Relaxed structures: amorphous SiO2/HfO2 with an oxide layer of 50% Rb and 50% Y

Each slab has the added oxide between SiO2 below and HfO2 above. Learned potentials melted, quenched and relaxed it. DFT then relaxed only its middle, for up to 12 steps.

A slab (Hf24O104Rb4Si24Y4), relaxed in r2SCAN:
160
Lattice="10.5 0 0 0 10.5 0 0 0 29" pbc="T T F"
O 0.493 5.216 5.096
O 2.573 7.153 5.284
O 10.473 7.84 5.539
O 10.097 2.412 5.7
Si 1.056 6.641 5.722
O 5.292 7.533 5.804
O 3.752 9.564 5.836
O 7.954 8.522 5.949
Si 0.107 3.94 6.088
Si 3.743 7.962 6.136
O 7.368 5.939 6.164
O 5.491 1.182 6.303
Si 6.806 7.455 6.42
O 10.063 10.273 6.426
Si 9.496 8.738 6.492
O 2.925 1.389 6.575
Si 4.159 0.345 6.728
O 8.011 1.134 6.836
Si 9.605 1.288 6.808
O 1.523 3.655 6.792
O 6.892 3.44 6.957
O 9.396 4.462 7.026
Si 6.64 1.864 7.234
Si 7.82 4.749 7.189
O 1.114 6.364 7.314
Si 2.595 2.684 7.466
O 3.295 7.754 7.701
O 3.906 3.559 7.785
O 6.683 7.696 8.031
O 9.544 8.254 8.053
O 10.08 1.79 8.302
O 5.128 5.672 8.253
O 4.412 10.347 8.265
Si 2.109 6.927 8.446
O 7.615 5.301 8.708
O 6.284 1.548 8.799
O 2.072 2.208 8.902
Si 4.027 4.717 8.906
Si 6.416 6.373 8.916
O 2.715 5.616 9.212
Si 0.537 2.535 9.343
O 0.165 4.091 9.354
O 1.383 8.019 9.371
Si 5.115 0.627 9.512
Si 10.215 8.008 9.566
O 10.146 6.465 10.193
O 4.674 4.209 10.312
O 4.069 1.489 10.423
O 6.037 6.865 10.372
O 9.751 9.109 10.556
O 5.78 10.125 10.629
Si 10.285 4.943 10.706
Rb 8.358 0.777 10.81
O 0.25 1.958 10.824
O 8.989 4.482 11.478
O 1.026 4.314 11.736
Si 5.269 4.048 11.818
Si 3.643 1.69 11.985
Si 6.065 6.942 11.956
O 6.612 3.249 12.077
Si 0.766 2.75 12.183
Rb 1.323 9.295 12.196
Si 5.523 9.849 12.229
O 7.593 7.145 12.35
O 2.094 1.779 12.43
O 5.174 8.258 12.435
O 5.374 5.565 12.523
O 4.163 3.104 12.586
O 4.259 0.312 12.682
O 6.821 10.237 13.101
O 10.211 2.588 13.382
Y 8.271 3.811 13.357
O 9.997 7.899 13.636
Si 8.549 7.264 13.671
O 8.638 5.768 14.277
Si 7.544 9.891 14.59
O 7.621 8.232 14.667
O 9.035 10.487 14.671
Rb 4.553 1.775 15.232
Rb 4.488 7.162 15.407
O 8.396 3.395 15.624
Y 10.216 1.749 15.671
Y 10.392 8.811 15.698
O 6.614 10.442 15.749
O 1.202 0.013 15.823
Y 10.339 5.234 15.789
O 1.104 3.502 15.887
O 1.162 6.979 15.916
O 8.617 1.502 17.399
O 8.69 5.5 17.387
O 8.582 8.692 17.392
O 3.21 1.765 17.5
Hf 7.451 3.482 17.494
O 3.24 5.249 17.465
O 6.136 5.243 17.498
O 3.2 8.727 17.471
O 6.073 1.89 17.567
O 0.686 1.734 17.732
O 6.016 8.606 17.658
Hf 2.001 0.005 17.846
O 0.739 5.229 17.801
O 0.709 8.77 17.77
Hf 7.199 10.478 17.789
Hf 1.978 3.488 17.861
Hf 1.992 6.986 17.895
Hf 7.298 6.993 18
Hf 4.644 1.812 19.087
O 8.713 3.492 19.055
Hf 4.664 5.189 19.056
Hf 4.561 8.744 19.091
Hf 9.805 1.677 19.167
Hf 9.834 5.258 19.197
Hf 9.807 8.766 19.191
O 3.49 0.005 19.29
O 3.468 3.508 19.32
O 3.517 6.977 19.31
O 8.647 10.437 19.346
O 5.989 0.025 19.47
O 5.991 3.528 19.549
O 8.678 7.02 19.456
O 0.724 0.007 19.581
O 0.711 3.476 19.592
O 6.024 6.908 19.58
O 0.732 6.992 19.583
O 4.833 1.743 21.247
O 10.084 1.74 21.243
O 4.833 5.247 21.249
O 10.085 5.242 21.239
O 4.833 8.743 21.25
O 10.082 8.741 21.24
O 2.113 1.74 21.446
O 7.363 1.739 21.433
O 2.115 5.238 21.443
O 7.364 5.239 21.434
O 2.114 8.741 21.445
O 7.36 8.737 21.441
Hf 1.001 3.489 21.728
Hf 6.248 3.489 21.724
Hf 1.001 6.989 21.725
Hf 6.246 6.987 21.732
Hf 1 10.489 21.728
Hf 6.248 10.489 21.727
Hf 3.587 1.739 22.834
Hf 8.834 1.737 22.825
Hf 3.586 5.239 22.835
Hf 8.836 5.237 22.824
Hf 3.586 8.74 22.836
Hf 8.837 8.736 22.826
O 4.883 3.493 23.201
O 7.69 3.487 23.248
O 10.132 3.492 23.199
O 4.883 6.99 23.211
O 10.132 6.987 23.196
O 4.885 10.492 23.205
O 7.692 10.49 23.249
O 10.133 10.486 23.199
O 2.441 3.49 23.26
O 2.44 6.99 23.256
O 7.691 6.985 23.254
O 2.442 10.49 23.259

A slab (Hf24O104Rb4Si24Y4), relaxed in r2SCAN:
160
Lattice="10.5 0 0 0 10.5 0 0 0 29" pbc="T T F"
O 1.396 0.926 5.053
O 4.021 1.155 5.094
O 2.792 8.955 5.099
O 6.609 2.054 5.248
O 0.823 3.657 5.358
Si 2.76 0.124 5.513
O 9.337 1.757 5.5
O 4.261 6.503 5.55
O 4.731 3.863 5.623
Si 0.438 2.083 5.743
Si 5.057 2.26 5.781
O 1.676 6.366 5.947
Si 2.963 7.455 5.93
O 9.622 5.495 6.159
Si 7.914 2.068 6.253
Si 0.707 5.04 6.297
Si 5.08 5.308 6.348
O 6.716 5.609 6.361
Si 8.201 5.135 6.93
O 8.079 3.522 6.957
O 2.84 0.066 7.132
O 0.707 1.94 7.325
O 7.493 1.018 7.444
O 5.08 1.998 7.394
O 3.342 8.028 7.407
O 5.368 9.921 7.707
O 1.086 4.467 7.809
O 4.499 5.243 7.877
Si 3.788 9.513 7.9
Si 6.01 0.874 8.123
O 8.447 5.785 8.387
Si 0.792 3.009 8.528
O 9.773 3.121 9.174
Si 4.618 5.687 9.47
O 3.54 9.695 9.486
O 0.014 6.953 9.607
O 6.197 0.882 9.695
Si 8.955 6.481 9.696
O 1.695 2.59 9.82
O 4.497 7.285 9.755
O 8.071 7.779 10.043
O 6.011 5.187 10.148
O 3.343 5.124 10.31
Si 3.721 8.485 10.532
O 8.653 1.133 10.61
Si 9.098 2.681 10.576
O 8.6 5.499 10.949
O 2.174 8.159 10.937
Si 7.155 0.605 10.969
O 7.64 3.268 10.986
Si 0.721 7.429 11.019
Si 7.138 4.791 11.288
Si 1.394 2.626 11.442
O 7.626 9.681 11.523
O 1.072 5.979 11.646
Si 8.366 8.27 11.578
O 10.286 2.846 11.685
Si 2.542 5.303 11.711
O 10.04 8.326 11.714
O 4.781 8.862 11.73
O 6.048 0.921 12.137
O 2.181 3.818 12.175
O 1.851 1.365 12.322
O 6.567 4.94 12.777
O 3.366 6.15 12.835
O 7.773 7.455 12.793
Si 5.231 10.136 12.755
O 3.796 0.06 13.254
Y 5.709 7.084 13.482
Si 2.877 1.331 13.659
O 6.135 9.425 13.874
Rb 10.422 10.095 13.872
O 1.252 7.594 14.046
O 3.766 2.587 14.084
Si 2.596 6.828 14.256
O 3.92 7.583 14.823
Rb 0.599 3.577 14.891
O 2.07 0.937 14.992
Y 6.591 3.884 15.062
Rb 9.198 6.9 15.203
O 5.933 6.013 15.296
O 6.195 1.757 15.406
O 2.55 5.625 15.387
Hf 6.657 10.373 15.679
O 8.458 9.621 15.983
Y 3.793 1.951 16.245
O 8.413 4.199 16.212
Hf 4.228 6.081 16.41
O 5.094 9.557 16.372
O 5.021 4.003 16.678
Rb 1.887 9.18 16.721
O 2.205 3.151 16.991
O 3.993 7.568 17.774
O 3.668 0.408 18.038
O 6.765 0.365 18.016
O 0.035 0.198 18.144
O 0.005 5.594 18.081
Hf 8.715 4.418 18.181
O 6.919 5.607 18.224
O 6.875 8.275 18.243
Y 8.678 9.621 18.177
O 3.488 5.17 18.338
Hf 5.145 9.278 18.36
Hf 1.525 4.095 18.509
O 10.141 3.064 18.709
Hf 5.466 4.195 18.69
O 7.287 3.107 18.874
O 1.711 7.769 19.46
O 4.934 2.524 19.592
O 8.965 7.936 19.633
Hf 0.136 1.298 19.688
Hf 6.778 1.379 19.744
O 1.915 2.562 19.72
Hf 3.427 6.755 19.716
Hf 3.362 1.18 19.818
Hf 0.056 6.741 19.823
Hf 7.02 6.939 19.754
O 5.107 7.906 20.012
O 8.654 0.512 20.117
O 5.214 0.049 20.221
O 8.717 5.407 20.175
O 1.72 0.09 20.323
O 1.695 5.328 20.266
O 5.269 5.389 20.272
O 3.471 1.306 21.903
O 6.961 1.306 21.904
O 10.461 1.306 21.901
O 3.469 6.554 21.902
O 6.963 6.556 21.902
O 10.466 6.557 21.9
O 3.467 4.024 22.092
O 6.97 4.026 22.094
O 10.466 4.026 22.09
O 3.465 9.276 22.101
O 6.959 9.275 22.102
O 10.461 9.277 22.104
Hf 1.717 5.14 22.378
Hf 5.218 5.142 22.378
Hf 8.717 5.14 22.38
Hf 1.713 10.388 22.385
Hf 5.213 10.393 22.39
Hf 8.71 10.389 22.387
Hf 3.465 2.553 23.485
Hf 6.965 2.554 23.487
Hf 10.463 2.553 23.484
Hf 3.464 7.8 23.49
Hf 6.96 7.8 23.491
Hf 10.462 7.799 23.49
O 1.713 1.254 23.857
O 5.214 1.258 23.866
O 8.711 1.254 23.86
O 1.714 3.696 23.903
O 5.216 3.7 23.905
O 8.718 3.698 23.909
O 1.713 6.5 23.856
O 5.214 6.503 23.86
O 8.714 6.503 23.858
O 1.713 8.943 23.913
O 5.21 8.947 23.919
O 8.709 8.944 23.914

A slab (Hf24O104Rb4Si24Y4), relaxed in r2SCAN:
160
Lattice="10.5 0 0 0 10.5 0 0 0 29" pbc="T T F"
O 1.267 0.123 5.069
O 2.345 2.781 5.242
O 0.49 7.967 5.174
O 6.557 0.323 5.264
O 9.202 10.196 5.31
O 3.813 0.568 5.381
O 9.549 5.747 5.562
Si 0.176 9.542 5.642
Si 2.338 1.19 5.699
O 1.743 5.409 5.727
O 5.148 8.707 5.67
O 7.135 4.186 5.888
Si 5.132 10.328 5.927
O 4.388 4.452 5.955
Si 0.481 6.482 5.96
O 7.004 6.656 5.983
Si 2.765 4.144 6.097
Si 7.849 10.387 6.195
Si 8.097 5.47 6.263
Si 6.256 7.944 6.602
Si 5.749 4.013 6.778
O 7.51 8.94 6.866
O 1.971 1.234 7.283
O 5.652 2.505 7.332
O 0.181 9.492 7.256
O 7.8 0.941 7.456
O 0.517 6.892 7.534
O 5.297 0.058 7.553
O 2.685 3.723 7.667
O 8.501 5.274 7.838
O 5.387 7.601 7.932
Si 6.307 1.23 8.104
O 5.978 4.854 8.169
Si 0.326 8.301 8.324
Si 2.272 2.344 8.412
O 9.406 7.699 9.007
Si 8.82 6.173 9.143
O 0.94 2.513 9.295
O 3.517 2.193 9.53
Si 4.941 7.87 9.451
O 3.5 8.564 9.551
O 6.456 1.158 9.657
Si 6.059 5.422 9.65
O 1.002 8.83 9.7
O 7.37 6.368 9.838
O 4.797 6.36 10.01
O 9.723 5.235 10.102
O 5.975 8.748 10.314
Si 2.324 8.416 10.647
O 6.142 4.261 10.751
Y 10.041 2.961 10.864
O 8.46 9.285 10.941
Si 3.714 2.392 11.141
Si 6.676 1.409 11.251
O 2.079 6.969 11.251
O 8.066 2.168 11.396
O 0.146 0.327 11.556
Si 6.935 9.061 11.56
Si 9.89 9.418 11.58
O 5.141 1.83 11.65
Y 0.187 6.132 11.789
O 2.449 9.579 11.761
O 2.433 1.703 11.857
O 3.864 3.874 11.883
O 6.678 0.028 12.144
Si 5.413 4.403 12.205
Si 1.674 0.371 12.404
O 0.298 4.188 12.421
O 10.299 8.251 12.522
O 5.212 5.945 12.686
O 6.88 7.979 12.742
O 6.431 3.688 13.258
Si 6.047 6.937 13.721
O 1.363 0.413 13.916
Rb 2.636 5.603 13.95
O 7.176 5.956 14.406
Si 6.668 4.401 14.76
O 5.053 7.606 14.77
Rb 3.723 2.074 14.998
O 5.15 4.456 15.255
Rb 10.358 2.48 15.366
Rb 0.422 8.96 15.624
O 7.676 3.702 15.791
O 2.459 4.161 16.333
Y 4.173 9.016 16.5
O 2.768 0.206 16.614
O 2.728 7.273 16.628
Y 4.291 5.721 16.723
O 5.344 7.494 17.799
O 8.688 1.874 17.852
Hf 7.605 3.721 17.912
O 8.592 5.635 17.938
O 5.61 10.03 17.881
O 0.812 2.062 18.072
O 8.213 8.994 18.078
Hf 1.915 3.851 18.163
O 6.11 5.176 18.151
O 0.785 5.637 18.228
O 6.231 2.208 18.261
O 0.689 8.942 18.267
Hf 7.362 7.163 18.414
Hf 7.359 0.392 18.482
Hf 2.252 0.475 18.526
O 3.165 9.069 18.469
O 3.296 2.41 18.68
O 3.335 5.269 18.694
Hf 2.087 7.323 18.661
O 8.761 3.746 19.637
Hf 9.999 2.022 19.652
Hf 9.927 5.521 19.695
Hf 9.878 9.018 19.739
Hf 4.757 9.081 19.69
Hf 4.906 1.996 19.778
Hf 4.924 5.718 19.82
O 8.831 0.302 19.904
O 8.79 7.256 19.904
O 3.687 0.327 20.011
O 3.62 7.335 20.083
O 6.208 0.308 20.216
O 0.842 0.359 20.157
O 0.796 3.794 20.151
O 6.222 7.34 20.174
O 5.662 3.839 20.31
O 0.777 7.286 20.258
O 4.909 2.074 21.879
O 10.163 2.068 21.873
O 4.907 5.568 21.864
O 10.155 5.572 21.877
O 4.91 9.063 21.872
O 10.156 9.062 21.879
O 2.187 2.066 22.072
O 7.436 2.07 22.067
O 2.181 5.567 22.065
O 7.434 5.57 22.076
O 2.184 9.066 22.067
O 7.435 9.071 22.08
Hf 1.072 0.316 22.358
Hf 6.323 0.32 22.363
Hf 1.071 3.817 22.356
Hf 6.32 3.82 22.357
Hf 1.066 7.317 22.361
Hf 6.322 7.319 22.357
Hf 3.657 5.567 23.449
Hf 3.655 2.067 23.461
Hf 8.907 2.07 23.456
Hf 8.905 5.569 23.464
Hf 3.655 9.064 23.454
Hf 8.907 9.068 23.466
O 4.949 0.317 23.83
O 10.2 0.319 23.829
O 4.949 3.824 23.829
O 10.2 3.82 23.829
O 4.948 7.314 23.825
O 10.199 7.319 23.839
O 2.509 0.315 23.885
O 7.76 0.326 23.89
O 2.509 3.818 23.882
O 7.758 3.818 23.886
O 2.508 7.317 23.881
O 7.757 7.32 23.891

A slab (Hf24O104Rb4Si24Y4), relaxed in r2SCAN:
160
Lattice="10.5 0 0 0 10.5 0 0 0 30" pbc="T T F"
O 7.506 3.908 5.402
O 5.923 6.235 5.592
O 10.264 2.8 5.679
Si 8.931 3.667 6.188
O 4.933 3.802 6.235
Si 6.281 4.722 6.163
O 3.517 6.931 6.221
O 5.306 8.948 6.234
O 1.143 0.468 6.31
O 2.437 2.69 6.316
O 4.754 1.205 6.527
O 9.44 5.187 6.498
Si 5.055 7.336 6.457
Si 0.943 2.064 6.595
O 1.452 8.335 6.716
Si 3.985 2.627 6.864
O 1.377 5.684 7.041
Si 2.263 7.018 7.224
Si 4.836 10.209 7.192
Si 1.723 9.815 7.294
O 8.547 2.899 7.571
O 3.308 9.922 7.62
O 6.855 5.044 7.652
Si 10.419 5.594 7.719
O 5.298 7.05 8.044
O 0.447 2.175 8.164
O 3.798 2.827 8.469
O 10.167 6.987 8.496
O 5.816 10.239 8.498
Si 6.586 6.3 8.637
Si 9.658 3 8.749
O 7.691 7.498 8.702
O 1.031 9.946 8.716
O 2.628 7.058 8.804
O 10.247 4.505 8.902
Si 7.009 9.2 9.185
O 8.268 10.24 9.263
Si 4.626 3.537 9.677
O 5.119 5.093 9.739
O 5.921 2.569 9.921
O 7.609 5.684 9.897
Si 9.061 6.585 9.905
O 9.167 2.278 10.067
Si 1.114 10.027 10.313
Si 8.796 0.737 10.437
Si 2.401 7.313 10.395
O 6.536 8.729 10.66
O 1.343 8.494 10.781
O 2.4 0.382 10.853
O 8.981 7.915 10.855
O 10.227 0.124 10.977
O 3.617 3.478 10.975
O 9.828 5.56 10.968
O 1.867 5.972 11.087
O 3.739 7.668 11.275
Si 6.231 2.011 11.423
O 7.584 1.054 11.479
O 4.991 0.988 11.711
Si 7.646 8.116 11.777
Si 0.602 5.372 11.901
Y 5.534 5.352 11.971
Si 3.472 0.621 12.064
O 1.202 3.845 12.207
O 6.32 3.288 12.402
Si 2.798 3.48 12.383
O 7.124 6.706 12.414
O 2.877 1.91 12.927
Si 3.646 8.116 12.895
O 7.889 9.06 13.014
O 3.575 9.77 12.96
O 3.581 4.546 13.336
O 0.178 6.01 13.296
O 4.884 7.275 13.537
Rb 9.07 2.473 13.628
O 2.425 7.596 13.772
Rb 0.077 9.118 13.844
Y 6.939 7.747 14.584
Si 10.164 5.952 14.858
Y 3.29 6.014 15.064
O 9.004 7.047 15.073
O 9.7 4.453 15.258
O 6.53 9.734 15.338
Rb 4.152 1.623 15.568
O 1.083 6.071 15.719
O 5.483 6.51 16.107
O 9.47 0.142 16.305
O 3.038 4.257 16.593
O 1.276 1.994 16.807
Hf 7.591 10.256 16.807
Y 0.674 4.105 16.851
O 6.681 1.469 17.339
O 9.339 2.826 17.665
O 7.245 8.404 17.696
Hf 10.425 1.089 17.788
O 5.605 4.134 17.926
Hf 6.077 6.295 17.922
Hf 7.413 3.149 18.165
Hf 3.54 4.169 18.467
O 7.834 5.285 18.558
O 1.594 4.799 18.817
O 4.234 6.065 18.79
O 8.599 10.498 18.909
O 1.334 0.036 19.065
O 0.695 7.446 19.543
O 3.064 2.494 19.564
Rb 5.032 0.697 19.707
O 5.935 7.654 19.721
Hf 7.616 8.773 19.667
O 10.385 1.965 20.033
O 7.535 2.583 20.014
O 8.729 7.414 20.344
Hf 8.328 5.562 20.529
Hf 1.422 5.884 20.467
Hf 1.349 9.027 20.453
Hf 1.75 1.47 20.565
Hf 8.654 1.067 20.667
Hf 4.574 6.59 20.77
O 2.883 7.607 20.844
O 3.244 4.991 21.037
O 7.066 10.148 21.044
O 10.189 4.96 21.079
O 6.469 5.239 21.114
O 2.857 10.33 21.112
O 10.201 10.033 21.172
O 1.4 6.235 22.742
O 4.898 6.239 22.741
O 8.404 6.236 22.745
O 1.401 0.988 22.758
O 4.902 0.992 22.758
O 8.402 0.987 22.759
O 1.401 3.706 22.942
O 4.903 3.71 22.945
O 8.405 3.706 22.941
O 1.4 8.96 22.949
O 8.401 8.96 22.949
O 4.903 8.964 22.953
Hf 3.151 4.822 23.223
Hf 6.655 4.822 23.221
Hf 10.153 4.822 23.224
Hf 3.151 10.074 23.24
Hf 6.653 10.076 23.242
Hf 10.151 10.074 23.241
Hf 1.402 2.237 24.34
Hf 4.903 2.24 24.34
Hf 8.404 2.24 24.339
Hf 1.4 7.481 24.331
Hf 4.901 7.482 24.331
Hf 8.401 7.484 24.332
O 3.153 0.94 24.715
O 6.653 0.942 24.717
O 10.155 0.941 24.717
O 3.15 6.185 24.699
O 6.65 6.187 24.695
O 10.155 6.186 24.701
O 3.151 3.383 24.756
O 6.655 3.385 24.755
O 10.152 3.384 24.758
O 3.15 8.626 24.76
O 6.652 8.628 24.764
O 10.149 8.628 24.762

A slab (Hf24O104Rb4Si24Y4), relaxed in r2SCAN:
160
Lattice="10.5 0 0 0 10.5 0 0 0 29" pbc="T T F"
O 0.204 5.249 5.118
O 2.096 7.242 5.251
O 9.776 2.42 5.373
O 7.091 1.838 5.519
O 10 7.893 5.474
O 7.37 8.236 5.456
O 4.869 7.239 5.587
O 8.949 10.359 5.582
Si 0.604 6.722 5.739
Si 8.625 1.405 6.005
Si 10.411 3.842 5.955
O 4.255 3.054 6.123
Si 3.409 7.758 6.096
Si 8.78 8.806 6.055
O 3.461 9.398 6.121
Si 6.324 7.329 6.309
Si 5.748 2.313 6.406
O 1.421 3.504 6.538
O 7.015 5.874 6.498
O 5.224 0.851 6.927
O 9.135 4.276 6.868
Si 2.862 2.906 7.045
O 2.651 1.291 7.114
Si 3.783 0.12 7.152
O 6.499 3.457 7.278
Si 7.624 4.631 7.322
O 0.657 6.54 7.356
O 8.755 1.414 7.648
O 3.221 7.095 7.574
O 8.639 8.682 7.704
O 6.136 8.044 7.773
Si 1.826 6.92 8.398
O 3.176 3.6 8.503
O 3.758 9.966 8.613
Si 7.291 8.768 8.663
O 7.843 4.937 8.886
O 7.026 10.352 8.911
Si 7.99 1.147 9.109
Rb 0.559 9.87 9.305
O 7.209 2.477 9.549
O 4.54 1.791 9.707
O 1.58 7.311 9.837
Si 3.827 3.242 9.941
Si 4.046 0.265 10.009
O 7.724 8.096 10.06
Si 7.84 3.865 10.159
O 9.085 0.874 10.282
O 4.711 4.53 10.255
O 9.288 3.415 10.75
O 5.05 9.78 10.719
O 2.617 0.44 10.775
O 2.652 3.069 11.025
O 5.88 6.748 11.173
O 6.976 4.403 11.395
Si 9.479 1.962 11.53
Si 5.557 5.198 11.479
Si 7.174 7.654 11.57
O 0.573 1.655 11.727
Si 2.174 1.701 11.754
Si 5.564 10.068 12.265
O 6.016 1.052 12.425
O 6.739 8.954 12.406
O 8.274 6.92 12.496
O 4.726 5.096 12.831
O 8.765 1.722 12.897
O 4.237 9.703 13.144
O 2.874 1.562 13.167
Rb 10.054 9.511 13.505
Rb 2.745 7.299 13.655
Si 3.459 0.307 14.118
Si 8.145 6.582 14.178
O 6.612 6.029 14.313
Y 6.96 1.628 14.393
Si 5.335 5.029 14.402
O 5.641 3.471 14.62
O 9.212 5.446 14.623
O 2.171 10.091 14.696
O 8.468 7.89 15.023
O 4.59 0.861 15.119
Rb 0.082 2.421 15.144
O 4.179 5.459 15.426
O 7.182 10.225 15.491
O 7.999 2.656 15.922
O 1.351 6.194 15.93
O 10.289 10.017 16.107
O 3.804 8.216 16.278
Y 4.397 2.955 16.432
Hf 9.958 5.769 16.491
O 2.482 1.928 16.649
Hf 8.558 9.363 16.701
Y 5.348 9.701 16.688
Y 1.769 10.15 16.904
Hf 3.014 6.508 16.978
O 9.709 7.516 17.372
O 5.656 1.386 17.569
O 6.861 8.364 17.585
O 5.852 4.096 17.724
O 0.509 4.378 17.733
O 8.591 4.72 17.722
Hf 7.526 2.836 17.779
O 3.26 4.498 17.814
O 8.32 0.771 17.869
O 1.796 8.008 18.07
O 0.685 1.109 18.244
Hf 1.849 2.914 18.328
O 3.753 9.977 18.66
O 3.817 6.679 18.96
O 3.6 2.544 19.323
Hf 4.819 4.615 19.313
Hf 10.419 7.846 19.292
O 8.947 9.294 19.278
Hf 9.618 0.888 19.372
O 8.797 2.761 19.429
Hf 4.998 1.077 19.461
Hf 9.789 4.596 19.453
Hf 7.23 7.893 19.459
Hf 3.029 8.379 19.636
O 8.805 6.569 19.665
O 6.082 2.763 19.933
O 6.139 6.194 19.924
O 0.761 3.008 19.999
O 0.846 6.162 19.95
O 1.155 9.44 19.982
O 6.154 9.722 19.958
O 4.801 0.987 21.568
O 10.052 0.988 21.567
O 4.801 4.487 21.57
O 10.051 4.486 21.564
O 4.801 7.986 21.566
O 10.05 7.993 21.566
O 2.08 0.991 21.761
O 7.33 0.985 21.767
O 2.079 4.49 21.763
O 7.327 4.484 21.763
O 2.079 7.992 21.759
O 7.329 7.988 21.765
Hf 0.965 2.74 22.05
Hf 0.965 6.242 22.047
Hf 0.962 9.742 22.048
Hf 6.214 2.734 22.053
Hf 6.215 6.236 22.052
Hf 6.214 9.737 22.053
Hf 3.548 7.99 23.15
Hf 3.548 0.988 23.153
Hf 8.802 0.986 23.155
Hf 3.551 4.489 23.154
Hf 8.802 4.485 23.15
Hf 8.801 7.989 23.153
O 4.845 2.737 23.527
O 10.096 2.74 23.523
O 4.847 6.241 23.526
O 10.097 6.241 23.52
O 4.839 9.737 23.52
O 10.093 9.742 23.522
O 2.403 2.741 23.579
O 7.655 2.737 23.58
O 2.405 6.242 23.574
O 7.657 6.236 23.575
O 2.398 9.741 23.578
O 7.65 9.737 23.585

A slab (Hf24O104Rb4Si24Y4), relaxed in r2SCAN:
160
Lattice="10.5 0 0 0 10.5 0 0 0 29" pbc="T T F"
O 7.592 0.254 5.105
O 5.003 0.852 5.096
O 8.409 8.034 5.111
O 10.147 10.115 5.331
O 2.281 0.068 5.382
O 4.732 4.597 5.545
O 7.334 5.437 5.483
Si 8.635 9.6 5.633
O 6.743 2.852 5.651
Si 6.46 1.243 5.766
O 3.147 2.494 5.849
O 2.041 4.934 5.819
Si 3.574 0.929 5.894
O 9.927 5.965 5.916
Si 8.407 6.592 5.941
Si 6.264 4.363 6.101
Si 3.355 4.049 6.234
Si 0.918 10.482 6.28
Si 0.693 5.272 6.687
O 0.814 1.424 7.002
O 8.428 9.501 7.242
O 3.861 0.274 7.37
O 6.341 0.931 7.358
O 0.218 3.897 7.351
O 7.872 6.981 7.433
O 5.873 8.886 7.549
O 0.94 9.397 7.484
O 6.105 4.55 7.732
O 3.555 4.084 7.859
O 1.153 6.205 7.914
Si 7.405 8.448 7.938
Si 5.293 10.36 8.011
Si 0.314 2.493 8.093
O 9.287 2.164 8.486
Si 4.897 4.13 8.773
Si 0.493 9.28 9.101
O 10.307 7.79 9.35
O 1.238 2.741 9.413
Si 0.647 6.374 9.42
O 7.577 8.455 9.522
O 5.37 0.033 9.606
O 4.777 5.391 9.718
O 10.042 10.498 9.665
O 4.961 2.834 9.786
Si 9.212 1.389 9.908
O 10.41 5.007 9.962
O 7.659 1.287 10.2
O 1.726 9.224 10.207
Rb 7.678 4.873 10.341
O 1.864 6.655 10.459
Si 0.503 3.587 10.622
Si 6.37 0.532 10.785
O 5.317 7.901 10.9
O 9.812 2.501 10.999
Si 6.827 8.321 10.961
Si 1.731 8.038 11.346
Si 4.882 2.877 11.471
O 6.932 9.8 11.639
Y 4.405 6.129 11.653
O 1.386 4.078 11.842
O 5.615 1.462 11.854
O 7.718 7.304 11.86
O 5.606 4.155 12.035
O 3.423 2.666 12.217
O 2.893 7.786 12.489
O 0.549 8.093 12.462
Si 2.464 3.728 13.052
O 3.41 5.006 13.449
O 5.756 6.492 13.448
Si 7.291 7.109 13.437
Rb 4.488 9.836 13.533
Si 1.619 7.931 13.785
O 8.318 5.946 13.953
O 7.15 8.496 14.231
O 1.648 3.295 14.343
O 2.001 9.245 14.516
O 1.381 6.605 14.66
Hf 4.85 5.423 15.011
Rb 6.745 2.018 15.432
Si 8.165 5.449 15.53
Rb 1.286 0.911 15.573
O 6.645 4.792 15.568
Y 1.352 4.901 15.887
O 9.29 4.332 15.952
O 4.628 7.096 16.051
O 3.824 4.171 16.161
O 8.168 6.918 16.266
Y 6.466 8.544 16.274
O 5.128 10.283 16.441
O 0.13 5.436 17.806
O 2.602 5.591 17.827
O 0.117 1.997 17.867
O 2.835 2.004 17.926
O 5.35 2.19 17.87
O 0.097 9.258 17.912
O 7.97 9.352 17.854
O 8.102 2.009 17.955
Hf 3.859 7.249 18.01
O 2.922 9.111 17.956
Hf 4.185 0.395 18.071
O 8.014 5.282 18.123
Y 9.332 7.311 18.088
Hf 4.13 3.805 18.224
Hf 9.357 3.761 18.203
Hf 9.459 0.364 18.419
O 5.125 5.665 18.442
O 5.553 8.245 18.443
O 5.611 0.269 19.527
Hf 1.517 2.051 19.49
Hf 6.71 2.055 19.461
Hf 1.405 5.562 19.498
Hf 1.51 9.096 19.465
Hf 6.757 5.371 19.579
Hf 6.871 9.152 19.569
O 0.309 3.783 19.69
O 0.406 7.321 19.679
O 5.582 3.697 19.804
O 0.342 0.348 19.865
O 2.871 0.314 19.939
O 2.854 3.815 19.886
O 2.949 7.268 19.911
O 7.85 7.305 19.919
O 8.148 0.318 20.009
O 8.122 3.689 19.992
O 1.712 2.04 21.628
O 6.96 2.043 21.639
O 1.709 5.544 21.632
O 6.956 5.546 21.645
O 1.707 9.035 21.628
O 6.955 9.039 21.641
O 4.24 2.039 21.829
O 9.488 2.041 21.833
O 4.239 5.54 21.826
O 9.485 5.541 21.833
O 4.236 9.037 21.834
O 9.483 9.037 21.837
Hf 3.127 0.288 22.111
Hf 8.375 0.289 22.123
Hf 3.125 3.789 22.111
Hf 8.373 3.79 22.126
Hf 3.122 7.287 22.114
Hf 8.369 7.289 22.127
Hf 0.465 2.037 23.216
Hf 5.71 2.038 23.223
Hf 0.46 5.538 23.219
Hf 5.704 5.538 23.226
Hf 0.464 9.035 23.218
Hf 5.709 9.037 23.226
O 1.758 0.285 23.582
O 4.563 0.29 23.645
O 7.005 0.291 23.594
O 9.818 0.289 23.645
O 1.758 3.784 23.585
O 4.562 3.791 23.643
O 7.005 3.786 23.6
O 9.817 3.791 23.647
O 1.758 7.291 23.592
O 4.561 7.285 23.645
O 7.005 7.293 23.606
O 9.816 7.286 23.65
